Relaxed surfaces of Ag2Bi4WO10 (Pc)

Miller indices refer to the conventional cell with roughly a = 16.7 Å, b = 5.5 Å, c = 5.5 Å, beta = 99.5°. A slab's termination, or an adsorbate's site, needn't be the most stable one. Unless it was free, the lattice is the bulk crystal's, which may come from another functional.

A (100) slab (4 Ag, 8 Bi, 20 O and 2 W atoms), relaxed in r2SCAN+rVV10 with the first 18 atoms held:
34
Lattice="5.5072 0 0 0 5.4885 0 0 0 31.221" pbc="T T F"
O 0.999 0.392 12.212
O 4.508 3.136 12.212
O 2.953 1.399 13.68
O 2.554 4.143 13.68
W 4.154 2.692 13.989
W 1.353 5.436 13.989
O 0.118 1.706 14.3
O 5.389 4.451 14.3
O 1.784 0.333 15.762
O 3.723 3.077 15.762
Bi 1.528 2.543 16.811
Bi 3.979 5.287 16.811
O 0.084 1.363 18.078
O 2.855 1.358 18.074
O 2.653 4.102 18.074
O 5.423 4.107 18.078
Bi 4.293 2.517 19.354
Bi 1.214 5.261 19.354
O 1.887 3.334 7.602
Bi 1.346 5.16 8.545
Bi 3.699 2.712 8.563
O 2.616 1.383 9.83
O 2.873 4.246 9.834
O 5.312 1.379 9.94
O 0.016 4.156 9.861
Bi 1.117 2.495 11.157
Bi 4.2 5.419 11.153
O 0.678 3.375 20.404
O 5.104 0.735 21.162
Ag 1.666 3.392 22.165
Ag 1.626 0.684 22.283
Ag 4.124 4.817 22.345
Ag 4.175 2.035 22.578
O 3.124 3.5 23.594

A (010) slab (8 Ag, 16 Bi, 40 O and 4 W atoms), relaxed in r2SCAN+rVV10:
68
Lattice="5.4885 0 0 2.6981 16.481 0 0 0 25.5858" pbc="T T F"
O 3.401 8.275 7.436
O 3.789 16.27 7.532
O 4.038 3.814 7.635
Ag 2.64 12.069 7.648
O 6.143 5.595 7.947
O 6.804 13.808 7.969
Bi 2.433 1.103 8.526
Bi 4.926 9.284 8.482
W 5.367 4.165 8.683
Bi 2.715 6.769 8.705
O 0.702 2.521 8.829
Bi 2.904 14.99 8.887
O 3.525 10.749 9.092
Ag 6.189 12.41 9.454
O 7.035 16.428 9.734
O 1.387 8.062 9.79
O 4.096 8.047 10.044
O 1.584 0.128 10.239
O 4.46 4.695 10.172
O 1.626 4.556 10.284
Ag 3.563 12.382 10.532
O 3.3 2.387 10.675
O 6.084 10.692 10.775
Bi 5.325 1.328 11.143
Bi 2.421 9.425 11.132
W 2.847 4.025 11.444
Bi 5.358 6.877 11.599
Bi 5.421 15.211 11.637
O 3.264 5.749 12.073
O 3.491 13.924 12.059
Ag 6.214 12.174 12.257
O 4.336 0.004 12.594
O 1.43 8.189 12.649
O 1.788 3.461 12.802
O 4.532 3.461 12.784
O 4.174 8.189 12.937
O 1.592 0.004 12.992
Ag 3.47 12.174 13.328
O 6.008 5.749 13.513
O 6.235 13.924 13.526
Bi 2.676 15.211 13.948
Bi 2.614 6.877 13.987
W 5.592 4.025 14.141
Bi 2.581 1.328 14.443
Bi 5.165 9.425 14.454
O 3.34 10.692 14.811
O 0.555 2.387 14.911
Ag 6.307 12.382 15.054
O 4.328 0.128 15.346
O 4.37 4.556 15.302
O 1.716 4.695 15.413
O 1.352 8.047 15.542
O 4.131 8.062 15.796
O 4.291 16.428 15.852
Ag 3.445 12.41 16.132
O 6.269 10.749 16.493
Bi 5.648 14.99 16.699
O 3.446 2.521 16.757
W 2.623 4.165 16.902
Bi 5.459 6.769 16.881
Bi 5.178 1.103 17.06
Bi 2.182 9.284 17.104
O 3.399 5.595 17.639
O 4.06 13.808 17.616
Ag 5.384 12.069 17.938
O 1.294 3.814 17.951
O 6.145 8.275 18.149
O 6.533 16.27 18.054

A (100) slab (4 Ag, 8 Bi, 20 O and 2 W atoms), relaxed in r2SCAN+rVV10 with the first 14 atoms held:
34
Lattice="5.5072 0 0 0 5.4885 0 0 0 30.996" pbc="T T F"
Bi 1.23 2.583 12.677
Bi 4.277 5.327 12.677
O 0.999 0.392 13.718
O 4.508 3.136 13.718
O 2.953 1.399 15.185
O 2.554 4.143 15.185
W 4.154 2.692 15.495
W 1.353 5.436 15.495
O 0.118 1.706 15.805
O 5.389 4.451 15.805
O 1.784 0.333 17.268
O 3.723 3.077 17.268
Bi 1.528 2.543 18.316
Bi 3.979 5.287 18.316
Ag 0.41 1.834 8.115
Ag 5.098 4.578 8.115
O 3.984 0.778 8.693
O 1.523 3.522 8.693
Bi 3.948 2.486 10.139
Bi 1.559 5.231 10.139
O 5.423 1.427 11.376
O 0.085 4.171 11.376
O 2.702 1.368 11.483
O 2.805 4.113 11.483
O 0.051 1.317 19.509
O 5.456 4.062 19.509
O 2.838 1.383 19.617
O 2.669 4.127 19.617
Bi 4.316 2.439 20.854
Bi 1.191 5.183 20.854
O 4.278 0.727 22.296
O 1.229 3.471 22.296
Ag 2.345 1.784 22.875
Ag 3.163 4.528 22.875

A (210) slab (12 Ag, 24 Bi, 60 O and 6 W atoms), relaxed in r2SCAN+rVV10 with the first 52 atoms held:
102
Lattice="5.4885 0 0 2.6981 19.8227 0 0 0 30.5153" pbc="T T F"
Bi 2.589 0.442 11.817
Bi 2.562 10.407 11.842
O 7.195 17.262 11.79
Ag 3.417 7.01 11.949
W 5.436 16.318 12.644
Ag 6.163 5.781 13.383
Bi 5.307 2.382 13.49
Bi 5.327 12.35 13.51
O 4.143 15.393 13.471
O 1.409 0.693 13.721
O 6.889 10.674 13.746
O 6.887 15.171 13.802
O 4.153 0.599 13.861
O 4.145 10.561 13.915
O 3.373 7.45 14.001
O 5.822 17.552 13.988
Ag 3.419 5.293 14.113
O 3.136 13.087 14.28
Bi 5.306 8.7 14.397
Bi 2.543 18.567 14.357
O 3.372 3.23 14.493
W 2.692 14.761 14.973
O 6.117 6.502 15.418
Bi 2.563 1.032 15.509
Bi 2.583 10.983 15.555
O 3.077 16.475 15.599
Ag 0.673 4.439 15.797
O 0.628 2.283 15.909
O 5.881 11.977 15.941
O 1.412 9.132 16.049
O 4.102 18.992 15.994
O 4.157 9.038 16.189
O 4.451 14.333 16.172
O 6.847 18.88 16.162
Bi 2.562 7.347 16.421
O 7.195 14.202 16.369
Bi 5.287 17.204 16.395
Ag 3.417 3.95 16.528
W 5.436 13.258 17.223
Ag 0.674 2.721 17.961
O 4.143 12.333 18.05
Bi 5.327 9.29 18.088
Bi 8.005 19.144 18.069
O 1.4 7.614 18.325
O 4.107 17.455 18.3
O 6.887 12.111 18.381
O 6.851 17.362 18.439
O 4.145 7.5 18.494
O 3.373 4.39 18.579
O 5.822 14.492 18.567
Ag 3.419 2.233 18.692
O 3.136 10.027 18.859
Ag 2.464 12.029 8.348
Bi 5.342 5.474 9.118
O 7.087 13.884 9.053
Bi 5.482 15.253 9.082
O 1.282 3.742 9.2
O 4.152 3.743 9.284
O 3.418 10.37 9.321
O 4.258 13.583 9.292
O 3.288 16.481 9.445
O 6.75 18.372 9.35
Ag 3.336 8.316 9.461
Bi 5.469 1.957 9.677
Bi 5.329 11.432 9.822
O 3.405 6.265 9.908
W 2.598 17.866 10.351
O 3.41 19.521 10.547
Bi 2.619 4.1 10.822
Bi 2.735 13.959 10.908
O 6.011 9.75 11.047
O 6.078 5.578 11.138
Ag 6.099 7.717 11.124
O 5.828 15.098 11.195
O 1.444 2.173 11.272
O 6.995 12.224 11.35
O 4.159 2.079 11.409
O 4.179 12.09 11.522
O 4.425 17.402 11.666
O 3.286 0.142 18.779
Bi 2.61 15.505 19.009
Bi 5.414 5.769 19.066
W 2.697 11.704 19.619
O 0.749 3.408 19.954
Bi 5.283 18.11 19.988
O 3.08 13.521 20.066
Bi 2.665 7.926 20.251
Ag 0.649 1.386 20.42
O 3.292 19.137 20.415
O 5.909 8.873 20.494
O 1.443 6.017 20.642
O 4.154 16.038 20.555
Bi 2.691 4.375 20.743
O 4.108 5.994 20.695
O 4.439 11.53 20.727
Bi 5.289 14.277 20.75
O 6.878 15.751 20.751
O 1.629 11.244 20.908
Ag 2.397 17.513 21.554
W 5.152 10.092 21.668
O 3.689 9.217 22.101
O 5.92 10.424 23.166

A (310) slab (12 Ag, 24 Bi, 60 O and 6 W atoms), relaxed in r2SCAN+rVV10 with the first 41 atoms held:
102
Lattice="5.4885 0 0 2.6981 23.3363 0 0 0 27.9948" pbc="T T F"
Bi 5.306 13.525 11.511
O 6.117 6.937 11.734
O 4.143 20.27 11.915
Ag 6.162 9.073 12.047
O 6.117 11.171 12.081
O 6.887 19.988 12.197
O 3.136 17.851 12.256
Ag 3.417 8.45 12.668
O 5.822 22.286 12.846
Bi 2.583 15.538 13.094
O 1.409 1.908 13.166
Bi 2.562 11.802 13.23
O 6.901 13.625 13.215
O 4.153 1.789 13.285
Bi 5.307 3.609 13.271
O 4.157 13.506 13.334
W 2.692 19.356 13.264
Bi 8.032 23.208 13.407
O 5.881 16.436 13.667
Ag 6.163 6.964 13.832
O 3.077 20.914 14.215
O 3.372 4.244 14.421
O 4.451 18.701 14.356
Ag 3.419 6.342 14.453
O 7.195 18.534 14.523
O 3.373 8.479 14.766
Bi 2.563 1.89 14.986
O 1.4 11.69 15.149
Bi 5.287 21.473 15.139
O 4.102 23.304 15.096
Bi 5.327 13.38 15.246
W 5.436 17.441 15.176
O 6.847 23.161 15.238
O 4.145 11.546 15.292
Bi 5.306 9.626 15.4
O 0.628 3.038 15.624
O 4.143 16.371 15.805
Ag 0.673 5.174 15.936
O 6.117 7.272 15.97
O 3.136 13.952 16.146
O 6.887 16.089 16.086
O 6.945 19.331 7.444
O 4.266 19.337 7.45
Bi 5.664 17.425 7.639
Bi 5.548 20.981 7.589
O 5.007 11.383 8.107
Ag 5.762 13.25 8.088
O 6.33 15.204 8.184
O 3.376 21.913 8.28
O 4 0.279 8.422
Ag 2.974 12.303 8.639
Bi 2.865 19.293 9.105
O 7.157 17.461 9.213
O 4.332 17.428 9.335
Bi 5.521 3.87 9.439
O 1.339 5.702 9.381
Bi 2.586 15.499 9.413
W 8.101 23.16 9.357
O 4.205 5.684 9.474
O 0.67 1.436 9.702
Bi 5.38 7.422 9.687
O 5.842 20.5 9.653
Ag 6.047 11.017 9.885
Ag 3.356 10.274 10.531
O 3.445 8.072 10.575
O 4.435 22.626 10.61
O 7.268 22.429 10.793
O 3.327 12.431 10.918
O 1.494 3.688 11.031
Bi 2.657 5.676 11.039
O 4.186 3.54 11.142
O 6.92 15.598 11.209
Bi 2.644 1.877 11.342
W 5.443 21.355 11.323
O 4.156 15.49 11.405
Bi 5.305 17.274 11.435
Ag 3.368 4.459 16.662
O 5.708 18.331 16.811
Bi 2.606 8.025 16.939
O 1.373 9.658 17.032
Bi 2.61 11.581 17.045
O 4.065 9.57 17.097
O 4.21 21.374 17.082
Bi 7.963 23.207 17.132
W 2.702 15.437 17.204
O 6.924 21.34 17.208
Bi 2.593 19.342 17.381
O 5.914 12.522 17.549
Ag 5.625 3.186 17.96
O 3.075 17.179 18.03
O 3.559 0.325 18.311
O 2.147 4.085 18.337
O 4.453 15.115 18.252
Ag 2.97 2.247 18.387
O 7.131 14.767 18.397
Bi 5.169 17.671 18.836
W 5.135 13.49 18.912
Bi 5.461 21.235 18.851
O 6.689 19.42 19.007
O 4.049 19.469 19
O 3.658 12.584 19.154
O 5.897 13.519 20.448

A (201) slab (12 Ag, 24 Bi, 60 O and 6 W atoms), relaxed in r2SCAN+rVV10 with the first 38 atoms held:
102
Lattice="5.5072 0 0 0 21.4748 0 0 0 28.286" pbc="T T F"
Bi 3.971 11.474 11.735
O 2.554 5.093 11.974
Bi 1.214 19.412 12.258
O 0.999 7.334 12.367
O 3.723 2.812 12.492
O 5.389 4.815 12.608
Ag 2.314 16.077 12.582
Ag 5.068 15.904 12.726
O 0.084 21.411 12.66
O 2.855 21.41 12.654
Bi 1.528 1.665 12.754
W 1.353 5.685 13.165
Bi 1.23 9.537 13.381
O 3.606 14.72 13.656
O 4.655 18.962 13.688
O 0.102 11.507 13.77
O 2.838 11.517 13.778
Bi 1.537 13.233 13.841
O 2.953 6.853 14.08
Bi 4.293 21.171 14.364
O 4.508 9.093 14.473
O 1.784 4.571 14.598
O 0.118 6.574 14.714
Ag 3.193 17.837 14.688
O 2.653 1.695 14.76
O 5.423 1.695 14.766
Ag 0.439 17.663 14.832
Bi 3.979 3.424 14.86
W 4.154 7.444 15.271
Bi 4.277 11.296 15.487
O 1.901 16.479 15.763
O 0.852 20.721 15.794
O 2.669 13.276 15.884
O 5.405 13.266 15.877
Bi 3.971 14.993 15.948
O 2.554 8.612 16.186
Bi 1.214 1.456 16.47
O 0.999 10.852 16.579
O 2.425 1.493 7.755
Bi 0.599 16.181 7.759
O 1.165 14.115 7.911
O 0.919 3.882 8.318
O 4.925 18.253 8.257
Ag 2.516 12.713 8.609
Ag 5.252 12.693 8.645
Bi 1.152 19.57 8.642
O 5.404 1.119 8.657
O 2.032 17.525 8.749
W 1.32 2.15 8.897
O 3.852 11.347 9.437
O 4.904 15.74 9.434
Bi 1.213 5.785 9.519
O 0.119 7.786 9.499
O 2.727 7.792 9.643
Bi 1.464 9.487 9.741
O 3.009 3.367 9.875
Bi 3.972 17.795 10.073
O 2.747 19.774 10.242
O 4.671 5.559 10.267
O 1.928 1.1 10.458
O 0.017 19.634 10.466
O 0.158 3.011 10.646
Ag 0.8 14.428 10.614
Ag 3.555 14.413 10.581
Bi 3.894 0.154 10.67
W 4.185 3.877 11.086
Bi 4.236 7.691 11.162
O 0.02 9.71 11.511
O 2.677 9.765 11.612
O 2.107 13.04 11.587
O 0.829 17.251 11.68
O 3.77 6.365 16.754
O 5.323 8.37 16.808
Ag 2.328 19.548 16.813
O 0.095 3.417 16.878
O 2.888 3.419 16.907
Ag 5.101 19.483 16.965
Bi 1.419 5.182 17.178
W 1.351 9.114 17.422
Bi 1.248 12.988 17.556
O 3.735 18.264 17.939
O 4.869 1.026 18.044
O 0.155 14.935 18.037
O 2.87 15.017 18.012
Bi 1.401 16.733 18.223
O 2.811 10.222 18.421
Bi 4.218 3.327 18.598
O 1.793 7.772 18.57
O 4.536 12.493 18.651
O 5.394 5.182 18.805
Ag 3.36 21.318 18.797
Bi 3.947 6.778 18.888
O 2.716 5.095 18.988
O 0.181 9.866 19.065
Ag 0.601 21.135 19.097
W 4.222 10.867 19.337
Bi 4.18 15.034 19.715
O 2.106 19.888 19.718
O 5.317 16.809 19.839
O 2.653 16.686 20.084
Bi 3.81 18.463 20.068
O 3.873 11.021 21.013

A (110) slab (8 Ag, 16 Bi, 40 O and 4 W atoms), relaxed in r2SCAN+rVV10 with the first 25 atoms held:
68
Lattice="5.4885 0 0 2.6981 17.3768 0 0 0 24.8273" pbc="T T F"
Bi 5.307 7.568 10.439
O 1.409 6 11.107
O 6.901 14.754 11.128
W 2.738 1.667 11.174
O 3.372 8.651 11.183
O 6.117 12.051 11.213
O 4.153 5.946 11.266
O 4.157 14.7 11.288
Bi 2.562 13.13 11.958
O 3.123 3.212 12.145
Ag 6.162 10.16 12.122
O 1.445 0.992 12.215
Bi 5.334 4.287 12.234
O 4.189 0.866 12.593
Bi 2.563 6.799 12.743
O 6.117 8.111 12.799
Ag 3.417 9.882 12.956
Bi 5.327 15.444 13.054
O 3.136 16.358 13.603
O 1.404 5.129 13.701
O 6.889 13.889 13.724
W 5.482 0.779 13.831
O 4.149 5.065 13.893
O 4.145 13.825 13.917
O 5.868 2.597 13.984
Bi 2.522 7.921 7.312
O 3.922 2.342 7.672
O 1.643 9.757 7.728
Ag 2.878 11.559 7.881
Bi 5.475 17.095 7.978
O 0.664 0.845 8.248
O 6.038 4.064 8.35
O 1.204 6.748 8.366
O 6.921 15.613 8.506
W 5.356 2.437 8.672
O 4.207 15.538 8.682
O 3.781 7.114 8.798
Bi 2.468 5.285 9.349
Ag 6.312 10.714 9.459
O 3.481 12.601 9.631
Bi 5.366 13.885 9.609
O 1.752 2.498 9.977
O 3.12 0.153 10.07
Bi 2.665 16.298 10.071
O 4.591 2.334 10.312
Ag 3.601 10.558 10.316
Bi 2.506 3.366 14.596
Ag 6.028 9.028 14.663
Bi 5.321 12.182 14.913
O 1.8 0.823 15.034
O 3.159 10.573 14.96
O 4.556 0.795 15.404
Ag 3.151 8.399 15.443
Bi 2.648 14.507 15.488
Bi 5.27 5.43 15.724
O 5.89 15.7 15.711
O 1.183 3.579 16.334
O 6.866 12.851 16.292
O 4.02 3.777 16.437
O 6.093 10.217 16.45
O 3.98 12.827 16.389
W 5.149 17.192 16.41
O 3.836 6.838 16.656
Bi 2.55 11.201 16.908
Bi 5.219 2.211 17.095
Ag 5.196 8.425 17.191
O 3.673 16.647 17.16
O 3.246 0.801 17.66
